Relaxed point defects in C6O11S (P21)

Each is one defect in a periodic cell, named by the atoms that it adds and removes. Nearby atoms may have rearranged, and its site needn't be the most stable one. Unless it was free, the lattice is the bulk crystal's, which may come from another functional.

N in place of one O atom (C48NO87S8, charge -1), loosely relaxed in r2SCAN+rVV10:
144
Lattice="0 10.9382 0 0.383 5.4691 -10.8425 -18.2974 0 0.5752" pbc="T T T"
O -13.485 11.535 -10.066
O -13.463 6.1 -10.038
O -12.191 8.823 -10.005
O -12.175 14.288 -10.023
O -8.127 6.093 -9.858
O -8.142 11.554 -9.861
O -6.757 8.82 -9.795
O -2.691 11.566 -9.783
O -6.775 14.297 -9.805
O -2.551 6.12 -9.702
O -1.439 8.872 -9.682
O -1.476 14.204 -9.663
C -0.43 8.302 -9.484
C -0.385 13.805 -9.54
C -14.237 5.482 -9.412
C -14.289 10.973 -9.429
C -11.579 8.153 -9.272
C -11.558 13.62 -9.292
C -8.814 5.416 -9.2
C -8.831 10.879 -9.203
C -6.084 8.172 -9.093
C -6.091 13.654 -9.109
C -3.302 10.953 -9.004
C -3.147 5.5 -8.915
S -17.24 13.248 -8.871
O -15.009 4.868 -8.794
O -15.095 10.422 -8.791
S -17.412 7.551 -8.609
O -10.931 12.954 -8.565
O -9.499 4.738 -8.542
O -10.953 7.488 -8.544
O -9.518 10.204 -8.545
O -5.416 7.525 -8.388
O -5.414 13.011 -8.411
O -3.917 10.337 -8.221
O -3.78 4.882 -8.149
O -13.824 13.058 -7.494
O -13.886 7.527 -7.429
O -12.299 4.778 -7.283
O -12.321 10.254 -7.295
O -8.22 7.463 -7.159
O -8.204 12.933 -7.164
O -6.759 4.741 -7.147
O -6.798 10.214 -7.124
S -0.374 4.802 -6.902
O -2.672 7.773 -6.923
O -2.7 13.105 -6.949
S -0.481 10.491 -6.821
C -14.409 13.628 -6.652
C -11.634 5.433 -6.584
C -14.483 8.151 -6.637
C -11.651 10.899 -6.59
C -8.904 8.141 -6.499
C -8.887 13.609 -6.5
C -6.163 5.422 -6.407
C -6.186 10.896 -6.399
C -3.471 8.293 -6.253
C -3.446 13.707 -6.285
C -17.226 5.528 -6.161
C -17.342 11.064 -6.189
O -16.261 11.504 -6.137
N -16.19 6.093 -6.032
O -10.952 6.083 -5.894
O -15.025 8.842 -5.869
O -10.974 11.544 -5.89
O -14.988 3.248 -5.812
O -9.57 3.346 -5.837
O -9.586 8.821 -5.84
O -5.578 6.105 -5.665
O -5.58 11.58 -5.674
O -4.205 3.365 -5.625
O -4.274 8.829 -5.589
O -12.295 3.33 -4.607
O -13.581 6.057 -4.624
O -12.318 8.831 -4.584
O -13.663 11.509 -4.636
O -6.929 3.365 -4.392
O -8.332 6.087 -4.432
O -6.971 8.825 -4.37
O -8.335 11.564 -4.431
O -2.897 6.15 -4.333
O -2.876 11.585 -4.344
C -0.579 2.937 -4.105
O -1.679 3.327 -4.059
C -0.659 8.332 -4.131
C -14.455 5.545 -4.035
O -1.707 8.857 -4.048
C -14.463 10.96 -3.984
C -11.702 2.662 -3.86
C -11.716 8.142 -3.862
C -9.02 5.408 -3.777
C -9.019 10.886 -3.772
C -6.256 2.718 -3.689
S -17.589 7.637 -3.725
C -6.295 8.177 -3.672
C -3.493 5.5 -3.573
C -3.486 10.967 -3.568
S -17.42 2.405 -3.549
O -15.259 5.028 -3.365
O -15.262 10.426 -3.322
O -11.1 1.994 -3.112
O -9.704 4.728 -3.119
O -11.102 7.462 -3.136
O -9.701 10.207 -3.112
O -5.592 2.07 -2.983
O -5.625 7.529 -2.97
O -4.095 4.852 -2.804
O -4.101 10.348 -2.787
O -14.036 2.172 -2.074
O -13.976 7.635 -2.049
O -12.508 4.78 -1.852
O -12.521 10.295 -1.848
O -8.394 2.007 -1.725
O -6.995 4.738 -1.706
O -8.407 7.471 -1.725
O -6.981 10.22 -1.695
O -2.886 2.169 -1.489
O -2.905 7.66 -1.512
S -0.62 5.061 -1.39
S -0.597 10.485 -1.417
C -14.656 2.815 -1.317
C -14.631 8.266 -1.314
C -11.839 5.436 -1.158
C -9.09 2.677 -1.07
C -9.101 8.144 -1.071
C -11.839 10.929 -1.145
C -6.377 5.408 -0.976
C -6.355 10.889 -0.969
C -3.688 8.224 -0.858
C -3.665 2.742 -0.838
C -17.504 5.689 -0.803
O -16.438 6.168 -0.774
C -17.499 11.146 -0.757
O -16.446 0.712 -0.69
O -15.274 3.452 -0.562
O -15.279 8.896 -0.579
O -11.162 6.09 -0.467
O -11.148 0.623 -0.447
O -9.785 3.348 -0.415
O -9.793 8.819 -0.417
O -5.736 0.621 -0.243
O -4.448 3.326 -0.195
O -5.765 6.081 -0.246
O -4.475 8.799 -0.211

N in place of one O atom (C48NO87S8, charge +1), loosely relaxed in r2SCAN+rVV10:
144
Lattice="0 10.9382 0 0.383 5.4691 -10.8425 -18.2974 0 0.5752" pbc="T T T"
O -13.479 6.039 -10.002
O -12.164 8.817 -9.982
O -12.191 14.261 -10.022
C -0.447 8.686 -9.937
O -13.531 11.504 -9.943
O -8.102 6.054 -9.838
O -6.803 8.808 -9.75
O -8.107 11.548 -9.82
O -6.72 14.279 -9.815
O -2.543 6.267 -9.711
O -2.64 11.682 -9.738
O -1.499 8.975 -9.544
O -1.42 14.414 -9.528
C -0.389 13.879 -9.416
C -14.334 5.589 -9.349
C -11.528 8.161 -9.253
C -14.264 10.89 -9.276
C -11.569 13.623 -9.267
C -8.819 5.407 -9.182
S -17.26 7.922 -9.204
C -8.819 10.893 -9.166
C -6.094 8.192 -9.059
C -6.037 13.666 -9.095
C -3.213 5.609 -9.013
C -3.292 11.073 -8.984
O -15.213 5.167 -8.701
S -17.301 13.204 -8.7
O -15.033 10.292 -8.628
O -9.535 4.761 -8.524
O -10.905 7.5 -8.52
O -9.531 10.238 -8.512
O -10.956 12.98 -8.51
O -5.372 7.582 -8.372
O -5.346 13.057 -8.376
O -3.859 4.944 -8.306
O -3.913 10.434 -8.229
N -17.336 7.331 -7.676
O -13.981 13.175 -7.43
O -12.394 4.813 -7.29
O -13.84 7.615 -7.346
O -12.355 10.294 -7.25
O -6.79 4.761 -7.12
C -17.902 6.382 -7.128
O -8.172 7.493 -7.125
O -6.8 10.259 -7.07
O -8.186 12.983 -7.131
O -2.624 7.75 -7.013
O -2.593 13.168 -7
S -0.236 5.285 -6.854
S -0.35 10.336 -6.844
C -14.577 13.835 -6.672
C -11.716 5.427 -6.561
C -11.644 10.907 -6.554
C -8.887 8.136 -6.461
C -14.474 8.171 -6.536
C -8.902 13.628 -6.471
C -6.172 5.425 -6.386
C -6.153 10.915 -6.354
C -3.41 8.271 -6.321
C -3.381 13.717 -6.334
C -17.232 10.963 -6.203
O -16.174 11.452 -6.14
O -15.196 3.547 -5.925
O -10.94 11.523 -5.857
O -9.617 3.336 -5.812
O -11.049 6.045 -5.831
O -9.603 8.778 -5.798
O -4.15 3.344 -5.662
O -5.545 6.086 -5.655
O -15.136 8.712 -5.742
O -4.175 8.811 -5.627
O -5.495 11.567 -5.641
O -12.433 3.336 -4.587
O -13.907 6.015 -4.59
O -12.381 8.752 -4.599
O -1.337 3.528 -4.475
O -13.648 11.46 -4.541
O -6.906 3.311 -4.373
O -8.323 6.053 -4.431
O -2.858 6.142 -4.415
O -6.912 8.776 -4.355
O -8.279 11.525 -4.413
C -0.391 2.85 -4.341
O -2.715 11.664 -4.344
O -1.465 8.736 -4.23
C -0.522 8.072 -4.062
C -11.76 2.696 -3.877
C -14.582 5.412 -3.853
C -14.45 10.918 -3.89
C -9.029 5.407 -3.761
C -11.747 8.124 -3.845
C -8.995 10.877 -3.756
C -6.221 2.682 -3.67
C -6.221 8.147 -3.657
C -3.451 5.498 -3.642
C -3.339 11.006 -3.607
S -17.418 12.924 -3.565
S -17.549 7.201 -3.271
O -11.097 2.054 -3.163
O -15.274 10.398 -3.243
O -15.284 4.828 -3.122
O -9.735 4.762 -3.092
O -11.123 7.491 -3.089
O -9.711 10.23 -3.098
O -5.526 2.057 -2.966
O -5.522 7.522 -2.96
O -4.021 4.844 -2.859
O -3.943 10.341 -2.859
O -13.934 2.103 -1.928
O -14.11 7.565 -1.936
O -12.54 4.814 -1.834
O -12.516 10.211 -1.849
O -8.356 2.024 -1.713
O -6.992 4.779 -1.695
O -8.366 7.493 -1.714
O -6.952 10.226 -1.696
O -2.816 2.262 -1.507
O -2.723 7.608 -1.541
S -0.531 10.248 -1.473
S -0.433 3.996 -1.322
C -14.571 2.734 -1.182
C -14.715 8.197 -1.16
C -11.831 10.863 -1.162
C -9.078 2.669 -1.06
C -11.839 5.433 -1.133
C -9.075 8.143 -1.052
C -6.367 5.429 -0.954
C -6.315 10.863 -0.955
C -3.692 2.758 -0.907
C -3.542 8.172 -0.923
C -17.473 10.986 -0.801
O -16.465 0.635 -0.711
O -11.158 0.583 -0.473
C -17.59 5.076 -0.473
O -9.799 3.314 -0.406
O -15.23 3.353 -0.44
O -11.149 6.058 -0.43
O -15.343 8.809 -0.389
O -9.784 8.793 -0.391
O -4.528 3.278 -0.286
O -16.777 5.883 -0.332
O -4.339 8.752 -0.301
O -5.67 0.561 -0.217
O -5.73 6.071 -0.215

N in place of one O atom (C48NO87S8, atomic moments summing to 0.7 μB), loosely relaxed in r2SCAN+rVV10:
144
Lattice="0 10.9382 0 0.383 5.4691 -10.8425 -18.2974 0 0.5752" pbc="T T T"
O -13.485 6.07 -10.002
O -12.179 8.81 -10.029
O -13.479 11.533 -10.028
O -12.169 14.282 -10.032
O -8.129 6.07 -9.851
O -1.556 14.209 -9.882
O -2.663 6.13 -9.777
O -6.758 8.791 -9.782
O -8.133 11.53 -9.846
O -2.696 11.583 -9.801
O -6.79 14.262 -9.782
O -1.457 8.836 -9.613
C -0.475 13.853 -9.637
C -0.414 8.319 -9.499
C -14.282 10.979 -9.384
C -14.268 5.504 -9.345
C -11.561 8.149 -9.292
C -11.542 13.62 -9.303
C -8.83 5.405 -9.195
C -8.836 10.866 -9.192
C -6.069 8.156 -9.085
C -6.092 13.632 -9.09
C -3.273 5.501 -9.008
C -3.298 10.951 -9.028
S -17.328 7.649 -8.769
O -15.06 4.95 -8.69
O -15.093 10.441 -8.739
S -17.322 13.403 -8.735
O -10.943 7.488 -8.554
O -10.914 12.959 -8.573
O -9.529 4.74 -8.539
O -9.538 10.201 -8.537
O -5.379 7.524 -8.386
O -5.393 13.006 -8.396
O -3.875 4.863 -8.234
O -3.892 10.315 -8.246
O -13.911 7.585 -7.398
O -13.8 13.072 -7.431
O -12.33 4.798 -7.285
O -12.343 10.251 -7.295
O -8.199 7.463 -7.152
O -8.196 12.93 -7.153
O -6.798 4.741 -7.122
O -6.805 10.205 -7.12
S -0.255 4.468 -6.978
O -2.603 7.642 -6.951
O -2.659 13.182 -6.997
S -0.464 10.508 -6.821
C -11.64 5.434 -6.589
C -14.483 8.25 -6.624
C -11.655 10.888 -6.6
C -14.381 13.694 -6.629
C -8.898 8.132 -6.498
C -8.895 13.598 -6.498
C -6.182 5.408 -6.387
C -6.182 10.873 -6.392
C -3.402 8.196 -6.304
C -3.45 13.711 -6.319
C -17.34 11.115 -6.197
O -16.275 11.594 -6.155
C -17.293 5.434 -6.14
O -10.948 6.069 -5.896
N -16.388 6.172 -5.924
O -15.049 8.925 -5.86
O -10.967 11.528 -5.906
O -9.593 3.328 -5.844
O -14.978 3.371 -5.838
O -9.596 8.8 -5.844
O -5.565 6.073 -5.653
O -4.192 8.764 -5.658
O -5.559 11.54 -5.665
O -4.23 3.318 -5.642
O -12.309 3.341 -4.607
O -13.64 6.056 -4.595
O -12.343 8.816 -4.601
O -13.664 11.547 -4.62
O -6.96 3.334 -4.377
O -8.323 6.078 -4.426
O -2.822 6.076 -4.401
O -6.967 8.816 -4.401
O -8.332 11.546 -4.433
O -2.847 11.595 -4.4
C -0.53 2.867 -4.06
O -1.595 3.345 -4.13
C -0.532 8.361 -4.103
O -1.613 8.81 -4.136
C -14.457 11 -3.959
C -11.702 2.673 -3.867
C -14.429 5.513 -3.926
C -11.723 8.148 -3.872
C -9.019 5.404 -3.775
C -9.026 10.874 -3.777
C -6.281 2.696 -3.674
C -6.301 8.162 -3.7
C -3.455 5.477 -3.627
C -3.465 10.972 -3.632
S -17.394 7.783 -3.494
S -17.406 2.259 -3.409
O -15.259 10.469 -3.296
O -15.212 4.98 -3.243
O -11.096 2.004 -3.126
O -9.714 4.73 -3.122
O -11.101 7.481 -3.142
O -9.718 10.201 -3.121
O -5.6 2.059 -2.97
O -5.635 7.509 -2.999
O -4.076 10.344 -2.858
O -4.08 4.869 -2.847
O -14.041 2.182 -2.024
O -14.013 7.645 -2
O -12.497 4.802 -1.867
O -12.532 10.299 -1.871
O -8.393 2.004 -1.721
O -7.011 4.733 -1.701
O -8.39 7.477 -1.718
O -7.008 10.227 -1.705
O -2.878 2.197 -1.551
O -2.985 7.635 -1.634
S -0.611 10.5 -1.459
S -0.653 5.081 -1.371
C -14.646 2.831 -1.263
C -11.82 5.44 -1.162
C -14.63 8.29 -1.244
C -11.844 10.92 -1.162
C -9.092 2.67 -1.064
C -9.094 8.142 -1.067
C -6.396 5.4 -0.966
C -3.771 8.194 -0.978
C -6.383 10.887 -0.972
C -3.662 2.757 -0.892
C -17.499 11.128 -0.759
O -16.444 0.681 -0.659
C -17.549 5.726 -0.698
O -16.499 6.23 -0.61
O -11.157 0.605 -0.453
O -15.261 3.472 -0.507
O -11.142 6.08 -0.459
O -15.254 8.929 -0.494
O -9.791 3.336 -0.408
O -9.797 8.809 -0.416
O -4.547 8.767 -0.318
O -5.758 0.608 -0.239
O -4.439 3.331 -0.234
O -5.779 6.065 -0.232
